Relaxed structures from a DFT study of these cases:
- Fe on Ga's site with added H near the interface of amorphous SiO2 on amorphous InGaZnO4 (model 2)
- Fe on Ga's site near the interface of amorphous SiO2 on amorphous InGaZnO4 (model 2)

They can include metastable forms and reference structures, such as a clean host or a free molecule. Learned potentials proposed many of the starting structures, and made any amorphous part.

A periodic cell (FeGa19In20O150Si35Zn20, charge +4, net moment 1 μB), relaxed in r2SCAN:
245
Lattice="11 0 0 0 11 0 0 0 26.7144" pbc="T T T"
In -0.001 9.024 0.116
O 6.971 1.513 0.176
In 8.493 5.889 0.242
O 3.489 9.023 0.157
Zn 9.008 1.18 0.257
O 7.272 4.028 0.546
Zn 10.725 3.503 0.621
Zn 5.86 0.156 0.848
O 6.697 6.897 0.773
O 6.842 9.494 0.759
Ga 2.549 10.493 1.11
O 9.686 10.541 1.087
Zn 2.64 7.527 1.234
O 9.646 7.766 1.268
Zn 2.357 2.538 1.683
O 3.925 6.2 1.697
O 4.251 0.017 1.78
O 9.547 2.397 1.838
O 1.412 9.171 1.841
O 1.023 4.06 2.006
O 1.636 0.83 2.182
O 9.116 5.311 2.197
In 8.383 9.194 2.291
Zn 10.67 6.614 2.448
Zn 10.6 0.721 2.472
In 7.887 3.428 2.598
In 5.689 6.598 2.607
O 3.454 3.272 3.032
O 1.466 6.839 2.977
In 2.793 5.215 3.182
O 6.617 2.002 3.431
Ga 4.6 10.239 3.448
O 7.441 7.607 3.479
O 9.039 10.787 3.561
O 6.746 5.039 3.671
Ga 1.643 8.592 3.662
O 3.548 8.745 3.711
O 6.428 10.15 3.715
In 0.044 3.586 3.764
Ga 8.474 5.948 3.92
Zn 4.807 2.381 3.996
Zn 1.958 0.835 4.265
O 0.182 1.617 4.276
O 9.15 4.023 4.444
O 4.419 6.218 4.425
O 3.894 0.587 4.505
Ga 7.32 0.644 4.476
O 10.034 6.743 4.498
O 0.914 10.008 4.664
O 1.514 4.621 5.088
Zn 10.137 0.037 5.179
Zn 6.873 8.621 5.153
Ga 5.711 5.123 5.355
Ga 3.73 7.683 5.455
O 4.575 3.602 5.618
O 1.812 7.785 5.578
O 8.665 1.228 5.664
O 5.026 8.991 5.981
Ga 2.757 3.604 6.113
O 8.315 9.493 6.13
O 6.202 0.865 6.231
In 0.258 6.315 6.153
O 6.637 6.69 6.164
O 2.397 1.77 6.33
In 9.068 3.198 6.412
O 7.079 4.197 6.387
In 4.29 0.046 6.539
Ga 1.121 9.443 6.509
O 0.001 10.95 6.942
O 3.986 6.627 7.035
Zn 6.143 2.632 7.125
O 9.546 5.259 7.172
Zn 7.878 0.29 7.336
Ga 7.705 5.713 7.357
O 2.695 9.908 7.359
Ga 0.915 1.454 7.45
O 10.853 2.944 7.495
Zn 5.543 7.712 7.528
O 10.885 8.284 7.468
Ga 9.063 8.729 7.597
O 2.662 4.088 7.888
O 7.976 2.217 8.063
O 1.1 6.115 8.226
Ga 3.011 5.891 8.371
O 8.163 7.288 8.391
O 5.207 3.514 8.544
O 4.416 0.742 8.657
Zn 0.049 4.494 8.66
Zn 3.325 2.479 8.77
O 8.444 10.025 8.806
O 5.436 8.776 9.053
O 1.632 1.445 9.168
O 7.004 5.196 9.211
Ga 0.698 7.797 9.268
In 3.576 9.725 9.251
O 2.659 7.709 9.597
Ga 8.449 2.773 9.738
O 4.279 5.679 9.815
Ga 8.717 6.165 9.867
Fe 5.604 4.358 9.991
O 0.545 9.593 10.025
O 9.444 4.396 10.107
Zn 9.809 10.568 10.119
O 9.743 1.552 10.294
O 10.332 7.081 10.258
In 7.081 8.951 10.272
Ga 0.521 2.009 10.509
O 6.778 2.819 10.625
In 5.09 1.228 10.668
O 4.053 3.077 10.664
O 1.024 3.81 10.776
O 6.44 10.802 11.093
Ga 3.749 7.077 11.151
O 7.866 7.131 11.184
O 3.63 10.618 11.196
Ga 2.721 3.976 11.575
O 8.776 9.667 11.6
O 5.796 4.879 11.744
In 1.583 10.139 11.744
Zn 10.557 4.67 11.893
O 5.285 7.943 11.939
O 0.927 1.121 12.058
O 2.958 5.71 12.215
In 9.691 7.906 12.284
O 2.661 8.263 12.277
Zn 6.854 3.459 12.623
In 6.696 6.471 12.793
In 7.537 10.98 12.773
O 10.79 6.267 12.867
In 4.229 9.468 13.084
Zn 1.47 7.006 13.2
O 6.119 1.861 13.318
O 2.659 3.354 13.295
O 0.291 9.098 13.276
O 8.085 4.754 13.413
O 10.342 3.499 13.571
O 8.992 0.793 13.84
In 0.939 2.136 13.85
O 8.173 7.612 13.845
O 2.428 10.486 13.837
O 5.718 10.541 14.076
In 3.464 5.017 14.246
O 5.275 6.191 14.382
Si 9.168 4.16 14.522
Si 1.093 9.849 14.495
Si 5.61 1.09 14.681
O 0.163 0.088 15.008
O 2.196 6.467 15.082
Si 9.523 0.055 15.161
O 4.136 1.523 15.17
O 8.866 9.594 15.291
O 8.28 3.103 15.369
Si 8.151 8.156 15.375
O 4.007 8.26 15.446
O 1.656 2.553 15.656
O 9.803 5.118 15.68
Si 5.276 7.23 15.664
O 1.394 8.868 15.724
O 6.566 8.159 15.76
O 6.61 1.245 15.94
Si 2.523 7.763 16.033
Si 3.159 2.41 16.119
O 3.901 3.965 16.128
O 9.189 0.88 16.489
Si 7.984 1.952 16.459
O 8.883 7.334 16.526
O 5.005 6.258 16.916
Si 9.383 5.894 17.055
Si 4.608 4.772 17.422
O 3.127 1.922 17.634
O 2.644 7.617 17.612
O 8.195 5.136 17.848
O 5.887 3.958 17.878
O 7.943 2.498 17.964
O 10.553 6.165 18.131
O 0.73 0.771 18.414
Si 7.383 3.906 18.5
O 3.562 4.855 18.617
Si 1.997 1.765 18.785
Si 2.591 7.954 19.208
O 1.37 3.178 19.256
O 9.864 9.773 19.277
O 3.005 9.474 19.539
Si 10.847 0.053 19.586
Si 10.853 6.553 19.689
O 1.121 7.546 19.712
O 2.888 1.104 19.963
O 3.633 7.04 20.017
O 7.392 3.922 20.113
Si 3.751 5.447 20.131
O 9.901 1.125 20.377
O 9.681 7.416 20.43
O 0.111 5.158 20.496
Si 9.277 8.98 20.608
Si 2.553 10.647 20.573
Si 1.231 3.987 20.653
O 5.221 5.2 20.68
O 0.953 10.538 20.667
O 2.63 4.726 21.028
O 7.679 9.034 20.967
Si 6.466 4.452 21.33
Si 9.38 0.57 21.816
O 0.95 2.884 21.808
O 7.758 0.525 21.936
O 9.796 9.95 21.87
O 3.166 10.614 22.046
O 7.285 5.529 22.22
Si 7.194 10.006 22.2
O 5.901 3.264 22.263
O 5.602 9.903 22.291
O 10.029 1.486 22.977
Si 4.404 10.664 23.052
Si 0.443 2.251 23.192
O 8.935 7.412 23.312
O 9.516 4.898 23.444
Si 8.297 5.939 23.37
O 4.963 1.121 23.492
Si 5.337 2.675 23.637
O 7.74 9.654 23.714
O 1.379 1.221 24.055
O 3.961 3.385 24.195
O 0.42 3.457 24.27
O 0.819 6.014 24.312
Si 8.834 8.665 24.351
O 3.906 9.946 24.412
Si 10.709 4.857 24.526
O 6.487 2.982 24.777
O 3.097 7.385 24.78
O 7.536 5.835 24.879
O 10.169 9.26 24.965
Si 1.976 6.382 25.387
O 5.499 8.213 25.447
Si 3.936 8.653 25.359
Si 1.201 1.262 25.672
Si 3.451 3.55 25.715
O 8.077 7.946 25.677
O 2.696 4.972 25.897
O 10.134 4.886 26.069
O 10.783 1.812 26.253
O 2.385 2.363 26.273
O 1.504 10.797 26.297
Si 6.368 2.988 26.399
Si 6.675 8.191 26.506
O 1.241 7.146 26.621
O 4.755 3.241 26.692

A periodic cell (FeGa19In20O150Si35Zn20, charge +1, net moment 2 μB), relaxed in r2SCAN:
245
Lattice="11 0 0 0 11 0 0 0 26.7144" pbc="T T T"
In 8.395 5.77 0.091
In 10.983 9.025 0.073
Zn 9.024 1.15 0.235
O 6.985 1.439 0.165
O 3.522 9.05 0.157
O 7.252 3.935 0.543
Zn 10.726 3.507 0.605
O 6.71 6.894 0.752
O 6.786 9.466 0.919
Zn 5.88 0.149 0.952
O 9.73 10.538 1.008
Ga 2.542 10.51 1.101
Zn 2.658 7.56 1.241
O 9.729 7.806 1.315
Zn 2.353 2.549 1.689
O 3.948 6.238 1.699
O 4.224 0.047 1.799
O 9.556 2.403 1.815
O 1.441 9.171 1.827
O 1.023 4.078 2.001
O 9.075 5.321 2.11
O 1.614 0.848 2.152
In 8.477 9.217 2.278
Zn 10.561 0.71 2.447
Zn 10.701 6.549 2.361
In 7.892 3.427 2.587
In 5.716 6.65 2.592
O 3.501 3.306 2.975
O 1.472 6.829 2.973
In 2.824 5.234 3.181
O 6.612 1.992 3.391
O 7.454 7.627 3.482
Ga 4.561 10.253 3.462
O 6.744 5.057 3.646
Ga 1.623 8.586 3.648
O 8.95 10.793 3.569
O 3.526 8.75 3.727
In 0.051 3.592 3.76
Ga 8.483 5.971 3.849
O 6.359 10.166 3.767
Zn 4.812 2.384 3.986
Zn 1.924 0.803 4.206
O 0.191 1.638 4.29
Ga 7.372 0.635 4.424
O 9.154 4.05 4.412
O 4.422 6.248 4.427
O 3.846 0.619 4.489
O 10.047 6.73 4.458
O 0.919 10.009 4.639
O 1.525 4.623 5.079
Zn 6.85 8.657 5.131
Zn 10.115 0.111 5.165
Ga 5.726 5.142 5.327
Ga 3.709 7.701 5.465
O 4.571 3.632 5.585
O 1.784 7.784 5.585
O 8.621 1.307 5.674
O 5.001 9.005 5.997
Ga 2.767 3.62 6.115
In 0.233 6.326 6.128
O 6.16 0.895 6.229
O 6.616 6.696 6.183
O 8.256 9.52 6.153
O 2.444 1.79 6.383
In 9.054 3.216 6.407
O 7.077 4.205 6.361
In 4.267 0.078 6.515
Ga 1.079 9.468 6.485
O 10.998 10.969 6.962
Zn 6.163 2.643 7.096
O 3.958 6.671 7.057
O 9.526 5.274 7.181
Zn 7.851 0.329 7.297
O 2.67 9.927 7.321
Ga 0.925 1.465 7.445
Ga 7.672 5.711 7.384
O 10.867 2.963 7.468
Zn 5.543 7.744 7.524
O 10.837 8.306 7.461
Ga 9.004 8.752 7.604
O 2.688 4.115 7.883
O 7.977 2.247 8.12
O 1.056 6.117 8.204
Ga 2.962 5.922 8.367
O 8.13 7.321 8.409
O 4.454 0.71 8.647
O 5.259 3.418 8.584
Zn 10.984 4.513 8.631
Zn 3.368 2.493 8.745
O 8.371 10.066 8.81
O 1.7 1.458 9.145
O 5.402 8.771 9.079
O 7.088 5.138 9.176
Ga 0.654 7.798 9.238
In 3.525 9.721 9.202
O 2.598 7.73 9.579
Ga 8.541 2.7 9.786
Fe 5.528 4.422 9.944
O 4.142 5.684 9.853
Ga 8.675 6.131 9.863
O 0.552 9.58 10.022
Zn 9.854 10.549 9.996
O 9.898 1.504 10.208
O 9.481 4.366 10.155
O 10.294 7.08 10.236
In 7.044 8.929 10.315
Ga 0.63 2.019 10.506
In 5.145 1.189 10.597
O 4.102 3.044 10.695
O 1.087 3.816 10.817
O 7.23 2.154 11.028
Ga 3.712 7.09 11.14
O 3.534 10.675 11.098
O 7.878 7.128 11.205
O 6.125 10.548 11.409
O 8.771 9.747 11.525
Ga 2.788 3.984 11.589
O 5.924 4.793 11.681
In 1.573 10.139 11.753
Zn 10.605 4.696 11.893
O 5.297 7.855 11.894
O 0.943 1.132 12.074
O 2.975 5.724 12.258
In 9.673 7.952 12.255
O 2.72 8.314 12.269
In 7.694 0.422 12.408
Zn 6.878 3.394 12.642
O 10.81 6.316 12.833
In 6.697 6.429 12.794
In 4.398 9.608 12.845
Zn 1.483 7.077 13.186
O 2.692 3.364 13.32
O 0.317 9.081 13.301
O 6.152 1.818 13.432
O 8.071 4.727 13.463
O 10.363 3.51 13.586
O 9.035 0.798 13.817
O 8.198 7.567 13.84
O 2.444 10.518 13.801
In 0.974 2.138 13.857
In 3.45 5.046 14.271
O 5.586 10.479 14.252
O 5.286 6.182 14.411
Si 9.174 4.133 14.54
Si 1.143 9.874 14.493
Si 5.606 1.011 14.755
O 0.18 0.093 15.002
Si 9.533 0.033 15.124
O 2.17 6.497 15.073
O 4.151 1.57 15.218
O 8.93 9.556 15.274
O 8.305 3.062 15.39
Si 8.179 8.14 15.354
O 4.033 8.222 15.564
O 1.657 2.582 15.679
O 9.812 5.085 15.707
Si 5.307 7.221 15.697
O 1.45 8.918 15.748
O 6.607 8.136 15.773
O 6.602 1.215 16.027
Si 2.533 7.763 16.046
Si 3.164 2.439 16.136
O 3.888 4.002 16.162
O 9.19 0.831 16.473
Si 7.994 1.912 16.478
O 8.909 7.32 16.521
O 5.096 6.236 16.962
Si 9.385 5.881 17.065
Si 4.65 4.762 17.444
O 2.582 7.522 17.623
O 3.134 1.941 17.652
O 5.909 3.898 17.876
O 8.193 5.129 17.862
O 8.002 2.485 17.982
O 10.55 6.151 18.153
O 0.735 0.782 18.409
Si 7.402 3.88 18.513
O 3.62 4.845 18.654
Si 2.005 1.768 18.792
Si 2.578 7.92 19.198
O 1.394 3.186 19.262
O 9.861 9.773 19.262
O 2.991 9.457 19.458
Si 10.848 0.049 19.572
Si 10.85 6.543 19.709
O 1.121 7.532 19.749
O 2.892 1.08 19.962
O 3.638 7.043 20.026
O 7.388 3.911 20.121
Si 3.788 5.451 20.162
O 9.92 1.134 20.361
O 9.684 7.421 20.432
O 0.125 5.148 20.506
Si 2.559 10.605 20.53
Si 9.286 8.984 20.609
O 0.961 10.509 20.632
Si 1.253 3.988 20.664
O 5.253 5.231 20.726
O 2.65 4.731 21.041
O 7.695 9.042 20.975
Si 6.499 4.457 21.371
Si 9.389 0.585 21.803
O 0.977 2.862 21.791
O 9.821 9.973 21.841
O 7.767 0.533 21.904
O 3.194 10.487 21.982
O 5.889 3.243 22.246
Si 7.237 10.007 22.23
O 7.335 5.486 22.259
O 5.647 9.87 22.325
O 10.034 1.512 22.955
Si 4.401 10.611 23.025
Si 0.456 2.262 23.189
O 4.88 1.106 23.388
O 9.609 4.977 23.411
O 8.821 7.4 23.382
Si 8.254 5.878 23.527
Si 5.32 2.633 23.611
O 7.837 9.727 23.721
O 1.382 1.213 24.033
O 3.966 3.372 24.182
O 0.471 3.477 24.241
O 0.929 6.009 24.293
Si 8.868 8.665 24.393
O 3.89 9.92 24.384
Si 10.77 4.891 24.505
O 6.469 2.817 24.756
O 3.203 7.355 24.816
O 7.545 5.632 24.93
O 10.303 9.177 24.853
Si 2.047 6.375 25.404
Si 3.995 8.661 25.378
O 5.576 8.314 25.463
Si 1.206 1.262 25.657
Si 3.47 3.527 25.711
O 8.16 8.177 25.804
O 2.753 4.959 25.92
O 10.226 4.906 26.057
O 10.788 1.825 26.208
O 2.386 2.36 26.253
O 1.53 10.803 26.269
Si 6.373 2.901 26.375
O 1.294 7.143 26.614
Si 6.734 8.239 26.554
O 4.766 3.178 26.672

A periodic cell (FeGa19In20O150Si35Zn20, charge -1, net moment 2 μB), relaxed in r2SCAN:
245
Lattice="11 0 0 0 11 0 0 0 26.7144" pbc="T T T"
O 6.99 1.446 0.132
In 8.411 5.809 0.136
O 3.494 9.034 0.146
In 10.983 9.009 0.079
Zn 9.025 1.125 0.235
O 7.244 3.954 0.537
Zn 10.707 3.493 0.613
O 6.7 6.928 0.759
O 6.794 9.504 0.925
O 9.737 10.511 1.005
Zn 5.932 0.223 1.084
Ga 2.537 10.502 1.109
Zn 2.643 7.544 1.258
O 9.702 7.757 1.276
Zn 2.334 2.53 1.722
O 3.945 6.23 1.701
O 4.226 0.014 1.802
O 9.522 2.375 1.776
O 1.428 9.158 1.821
O 1.01 4.045 1.993
O 9.069 5.297 2.118
O 1.616 0.827 2.151
In 8.471 9.186 2.294
Zn 10.675 6.549 2.405
Zn 10.551 0.699 2.458
In 7.875 3.401 2.586
In 5.702 6.646 2.615
O 3.564 3.317 2.893
O 1.47 6.82 2.952
In 2.828 5.218 3.195
O 6.592 1.911 3.305
O 7.455 7.595 3.49
Ga 4.55 10.211 3.466
O 6.72 5.027 3.637
O 8.936 10.77 3.562
Ga 1.626 8.568 3.661
O 3.524 8.711 3.721
In 0.046 3.597 3.781
O 6.352 10.125 3.764
Ga 8.468 5.928 3.873
Zn 4.804 2.352 3.964
O 0.151 1.618 4.237
Zn 1.91 0.802 4.271
Ga 7.349 0.609 4.437
O 9.125 4.026 4.397
O 10.041 6.71 4.444
O 3.857 0.591 4.48
O 4.409 6.224 4.458
O 0.911 9.994 4.638
O 1.535 4.615 5.033
Zn 10.099 0.088 5.165
Zn 6.845 8.618 5.15
Ga 5.717 5.094 5.342
O 4.541 3.599 5.535
Ga 3.695 7.655 5.514
O 1.781 7.766 5.584
O 8.621 1.3 5.657
O 4.997 8.958 6.003
Ga 2.746 3.579 6.076
O 8.26 9.504 6.138
O 6.178 0.885 6.193
In 0.211 6.329 6.157
O 6.6 6.656 6.199
O 2.362 1.753 6.258
O 7.078 4.167 6.341
In 9.045 3.204 6.413
In 4.296 0.043 6.506
Ga 1.074 9.466 6.493
O 10.987 10.965 6.956
O 3.936 6.639 7.136
Zn 6.163 2.614 7.158
O 9.528 5.269 7.164
Zn 7.861 0.33 7.297
O 2.673 9.926 7.3
Ga 0.92 1.464 7.435
Ga 7.668 5.671 7.402
O 10.852 2.954 7.463
O 10.834 8.304 7.458
Zn 5.545 7.703 7.553
Ga 8.998 8.743 7.603
O 2.554 4.051 7.831
O 7.971 2.231 8.13
O 1.052 6.141 8.241
O 5.155 3.571 8.431
Ga 2.921 5.809 8.39
O 8.12 7.321 8.408
O 4.5 0.705 8.615
Zn 3.42 2.518 8.745
Zn 0.039 4.488 8.651
O 8.374 10.073 8.797
O 1.742 1.457 9.105
O 5.412 8.782 9.07
O 7.2 5.053 9.172
In 3.532 9.749 9.198
Ga 0.665 7.831 9.26
O 2.584 7.847 9.64
Ga 8.564 2.744 9.78
Fe 5.575 4.34 9.939
Ga 8.693 6.122 9.864
O 0.534 9.615 10.025
Zn 9.862 10.594 9.969
O 9.944 1.541 10.133
O 3.735 5.502 10.05
O 9.542 4.377 10.176
O 10.294 7.109 10.248
In 7.062 8.93 10.294
Ga 0.676 2.058 10.459
In 5.172 1.169 10.603
O 4.143 2.976 10.661
O 1.131 3.852 10.776
O 7.308 2.136 11.052
O 3.543 10.705 11.102
Ga 3.602 7.127 11.17
O 7.874 7.131 11.2
Ga 2.9 4.177 11.419
O 6.146 10.525 11.443
O 8.795 9.764 11.507
O 5.888 4.78 11.727
In 1.571 10.162 11.754
Zn 10.668 4.72 11.893
O 5.244 7.827 11.871
O 0.899 1.141 12.024
In 9.668 7.967 12.247
In 7.753 0.44 12.379
O 2.865 5.841 12.38
O 2.702 8.399 12.356
Zn 6.879 3.396 12.631
In 6.668 6.417 12.766
In 4.436 9.631 12.805
O 10.787 6.338 12.867
O 2.799 3.405 13.169
Zn 1.454 7.118 13.258
O 0.297 9.121 13.338
O 6.191 1.797 13.438
O 8.091 4.703 13.501
O 10.418 3.503 13.582
In 1.124 2.185 13.749
O 8.162 7.577 13.832
O 2.386 10.655 13.817
O 9.003 0.772 13.883
In 3.447 5.051 14.247
O 5.539 10.472 14.302
O 5.295 6.192 14.44
Si 9.221 4.105 14.534
Si 1.132 9.93 14.511
Si 5.616 1.013 14.749
O 0.163 0.1 15.096
O 2.175 6.49 15.14
Si 9.529 0.013 15.173
O 4.169 1.61 15.204
Si 8.176 8.124 15.35
O 8.952 9.523 15.317
O 8.377 3.04 15.431
O 1.707 2.694 15.597
O 4.047 8.233 15.608
O 9.864 5.055 15.718
Si 5.318 7.232 15.712
O 1.49 8.95 15.745
O 6.616 8.15 15.811
O 6.586 1.242 16.045
Si 3.188 2.486 16.107
Si 2.543 7.779 16.061
O 3.931 4.029 16.174
O 9.147 0.775 16.541
Si 7.996 1.897 16.495
O 8.9 7.276 16.507
O 5.125 6.265 17.002
Si 9.416 5.859 17.052
Si 4.673 4.789 17.452
O 3.103 1.955 17.613
O 2.575 7.551 17.65
O 5.924 3.928 17.916
O 8.247 5.105 17.888
O 7.987 2.469 18.009
O 10.575 6.17 18.148
O 0.724 0.793 18.394
Si 7.422 3.878 18.529
O 3.627 4.856 18.658
Si 1.994 1.783 18.762
O 1.383 3.197 19.249
Si 2.58 7.931 19.217
O 9.868 9.773 19.254
O 3.001 9.464 19.491
Si 10.843 0.06 19.556
Si 10.856 6.552 19.704
O 1.123 7.547 19.78
O 2.891 1.099 19.929
O 3.634 7.046 20.049
O 7.406 3.923 20.143
Si 3.79 5.453 20.164
O 9.906 1.14 20.341
O 9.68 7.424 20.425
O 0.127 5.156 20.504
Si 2.56 10.637 20.527
Si 9.285 8.988 20.599
O 0.961 10.54 20.624
Si 1.25 3.989 20.657
O 5.253 5.233 20.738
O 2.65 4.724 21.038
O 7.693 9.048 20.961
Si 6.498 4.454 21.383
Si 9.38 0.593 21.785
O 0.97 2.855 21.775
O 9.819 9.983 21.825
O 7.758 0.539 21.875
O 3.198 10.554 21.979
O 5.881 3.224 22.232
Si 7.232 10.014 22.217
O 7.312 5.478 22.296
O 5.64 9.871 22.309
O 10.021 1.52 22.935
Si 4.404 10.617 23.031
Si 0.449 2.26 23.18
O 4.915 1.095 23.419
O 9.608 5.003 23.409
O 8.79 7.419 23.374
Si 5.33 2.635 23.617
Si 8.248 5.891 23.55
O 7.843 9.752 23.703
O 1.37 1.208 24.015
O 3.966 3.365 24.167
O 0.46 3.482 24.217
O 0.936 6.002 24.282
Si 8.857 8.68 24.395
O 3.869 9.899 24.361
Si 10.768 4.896 24.508
O 6.487 2.852 24.74
O 3.216 7.341 24.8
O 10.303 9.167 24.844
O 7.565 5.657 24.962
Si 2.055 6.368 25.396
Si 3.987 8.655 25.38
O 5.573 8.34 25.465
Si 1.206 1.253 25.649
Si 3.469 3.514 25.704
O 8.139 8.22 25.798
O 2.759 4.95 25.9
O 10.226 4.902 26.053
O 10.783 1.816 26.18
O 2.385 2.351 26.223
O 1.537 10.797 26.256
Si 6.385 2.913 26.367
O 4.772 3.168 26.645
O 1.299 7.139 26.595
Si 6.723 8.276 26.57

A periodic cell (FeGa19In20O150Si35Zn20, charge +2, net moment 1 μB), relaxed in r2SCAN:
245
Lattice="11 0 0 0 11 0 0 0 26.7144" pbc="T T T"
In 8.283 5.651 0.027
O 1.276 6.991 0.055
In 10.974 9.081 0.107
Zn 8.925 1.115 0.237
O 6.924 1.358 0.17
O 3.511 9.095 0.179
Zn 10.623 3.42 0.567
O 7.185 3.867 0.556
O 6.706 6.858 0.738
O 6.818 9.421 0.95
Zn 5.846 0.059 0.988
Ga 2.52 10.551 1.132
O 9.688 10.556 1.078
Zn 2.71 7.632 1.299
O 9.837 7.827 1.362
Zn 2.278 2.64 1.644
O 3.974 6.28 1.73
Zn 10.981 6.284 1.705
O 4.196 0.053 1.845
O 9.462 2.37 1.778
O 1.431 9.195 1.84
O 0.894 4.168 1.911
O 9.089 5.337 2.039
O 1.587 0.911 2.142
In 8.531 9.17 2.312
Zn 10.552 0.792 2.444
In 7.896 3.471 2.628
In 5.762 6.679 2.601
O 3.36 3.343 3.018
O 1.407 6.795 2.966
In 2.874 5.329 3.263
O 6.579 2.057 3.432
O 7.483 7.676 3.475
Ga 4.519 10.246 3.508
O 6.808 5.119 3.644
O 8.948 10.852 3.587
Ga 1.492 8.541 3.657
O 3.43 8.78 3.75
In 0.137 3.672 3.788
Ga 8.628 6.062 3.771
O 6.334 10.188 3.773
Zn 4.751 2.435 3.954
Zn 1.909 0.845 4.203
O 0.176 1.69 4.274
O 9.221 4.102 4.388
O 4.465 6.317 4.438
O 3.824 0.649 4.504
Ga 7.272 0.674 4.461
O 0.804 10.028 4.626
O 9.948 6.897 4.678
Zn 10.1 0.108 5.142
O 1.555 4.679 5.097
Zn 6.862 8.663 5.16
Ga 5.772 5.182 5.311
Ga 3.677 7.76 5.469
O 8.646 1.299 5.645
O 4.573 3.69 5.557
O 1.741 7.829 5.573
O 4.987 9.058 5.986
Ga 2.784 3.663 6.134
O 6.181 0.936 6.219
In 0.196 6.37 6.202
O 6.6 6.733 6.214
O 8.257 9.578 6.167
O 7.095 4.231 6.338
O 2.438 1.829 6.38
In 9.071 3.284 6.379
In 4.253 0.123 6.532
Ga 1.059 9.488 6.487
O 10.972 0.027 6.9
O 3.899 6.721 7.044
Zn 6.156 2.698 7.116
Zn 7.859 0.347 7.328
O 9.506 5.292 7.256
O 2.638 9.966 7.32
Ga 0.912 1.511 7.432
O 10.869 3.011 7.438
Ga 7.654 5.74 7.413
Zn 5.5 7.748 7.528
O 10.841 8.361 7.499
Ga 9.009 8.786 7.616
O 2.652 4.141 7.898
O 7.995 2.264 8.04
O 1.06 6.152 8.231
Ga 2.982 5.938 8.397
O 8.118 7.379 8.431
O 4.399 0.73 8.637
O 5.201 3.469 8.559
Zn 0.008 4.53 8.663
Zn 3.315 2.519 8.767
O 8.389 10.097 8.831
O 5.393 8.797 9.063
O 1.613 1.483 9.155
O 7.129 5.125 9.173
In 3.523 9.737 9.207
Ga 0.649 7.837 9.268
O 2.593 7.774 9.589
Ga 8.439 2.838 9.724
O 4.215 5.712 9.827
Ga 8.675 6.141 9.856
Fe 5.571 4.291 10.034
O 0.482 9.625 10.043
Zn 9.769 10.617 10.125
O 9.497 4.396 10.159
O 9.739 1.59 10.275
O 10.299 7.087 10.257
In 7.063 8.919 10.262
Ga 0.515 2.035 10.511
In 5.136 1.224 10.583
O 6.81 2.732 10.662
O 4.045 3.049 10.677
O 1.049 3.816 10.815
Ga 3.745 7.073 11.12
O 3.57 10.668 11.136
O 7.864 7.117 11.204
O 6.272 10.67 11.236
Ga 2.75 3.994 11.577
O 8.748 9.678 11.6
In 1.561 10.146 11.733
O 5.78 4.843 11.782
Zn 10.57 4.688 11.903
O 5.292 7.918 11.917
O 0.902 1.126 12.058
O 2.951 5.729 12.239
O 2.686 8.291 12.25
In 9.683 7.907 12.265
Zn 6.863 3.431 12.617
In 6.689 6.447 12.792
In 7.529 10.986 12.784
O 10.8 6.286 12.875
In 4.295 9.556 12.913
Zn 1.49 7.029 13.17
O 2.699 3.358 13.305
O 0.31 9.094 13.284
O 6.187 1.834 13.383
O 8.086 4.729 13.448
O 10.36 3.491 13.586
In 0.976 2.145 13.837
O 2.459 10.496 13.811
O 9.011 0.75 13.854
O 8.173 7.599 13.854
O 5.715 10.513 14.122
In 3.496 5.034 14.234
O 5.299 6.199 14.415
Si 9.177 4.129 14.535
Si 1.138 9.851 14.485
Si 5.638 1.059 14.721
O 0.198 0.079 15.013
O 2.206 6.471 15.057
Si 9.56 0.021 15.168
O 4.168 1.526 15.192
O 8.921 9.554 15.319
O 8.305 3.06 15.389
Si 8.172 8.132 15.384
O 4.032 8.243 15.534
O 1.674 2.539 15.66
O 9.816 5.076 15.705
Si 5.303 7.23 15.702
O 1.438 8.881 15.727
O 6.596 8.156 15.8
O 6.632 1.198 15.992
Si 2.536 7.743 16.029
Si 3.179 2.414 16.12
O 3.912 3.97 16.134
O 9.221 0.84 16.501
Si 8.015 1.91 16.478
O 8.894 7.294 16.534
O 5.065 6.237 16.953
Si 9.396 5.86 17.07
Si 4.648 4.749 17.426
O 3.148 1.916 17.635
O 2.593 7.512 17.604
O 5.921 3.905 17.85
O 8.217 5.103 17.88
O 7.987 2.462 17.984
O 10.568 6.144 18.144
O 0.745 0.759 18.4
Si 7.402 3.863 18.513
O 3.618 4.814 18.637
Si 2.017 1.744 18.78
Si 2.591 7.901 19.182
O 1.403 3.159 19.257
O 9.867 9.755 19.259
O 2.999 9.438 19.442
Si 10.855 0.032 19.564
Si 10.863 6.527 19.703
O 1.139 7.508 19.742
O 2.905 1.058 19.95
O 3.657 7.021 19.998
O 7.375 3.868 20.119
Si 3.789 5.428 20.143
O 9.922 1.117 20.35
O 9.702 7.405 20.434
O 0.124 5.126 20.494
Si 2.567 10.584 20.516
Si 9.296 8.966 20.609
O 0.969 10.493 20.625
Si 1.255 3.969 20.653
O 5.248 5.199 20.718
O 2.648 4.718 21.028
O 7.707 9.011 20.983
Si 6.499 4.438 21.363
Si 9.382 0.572 21.79
O 0.978 2.856 21.796
O 9.826 9.963 21.84
O 7.761 0.506 21.899
O 3.203 10.455 21.967
O 7.36 5.491 22.203
Si 7.244 9.977 22.233
O 5.901 3.244 22.274
O 5.655 9.821 22.344
O 10.012 1.512 22.941
Si 4.402 10.572 23.017
Si 0.438 2.248 23.179
O 4.883 1.07 23.373
O 9.611 4.963 23.407
O 8.851 7.384 23.391
Si 8.256 5.869 23.488
Si 5.312 2.597 23.61
O 7.848 9.707 23.729
O 1.346 1.182 24.027
O 3.943 3.316 24.184
O 0.456 3.453 24.254
O 0.919 5.993 24.373
Si 8.875 8.647 24.402
O 3.867 9.884 24.374
Si 10.757 4.87 24.512
O 6.439 2.771 24.779
O 7.491 5.602 24.86
O 3.156 7.342 24.937
O 10.302 9.181 24.887
Si 3.981 8.663 25.409
Si 2.04 6.309 25.495
O 5.563 8.319 25.499
Si 1.148 1.225 25.644
Si 3.441 3.456 25.707
O 8.166 8.138 25.806
O 2.763 4.897 25.954
O 10.183 4.883 26.062
O 10.711 1.756 26.184
O 2.317 2.328 26.25
O 1.483 10.78 26.291
Si 6.316 2.818 26.394
Si 6.747 8.218 26.561
O 4.709 3.077 26.691
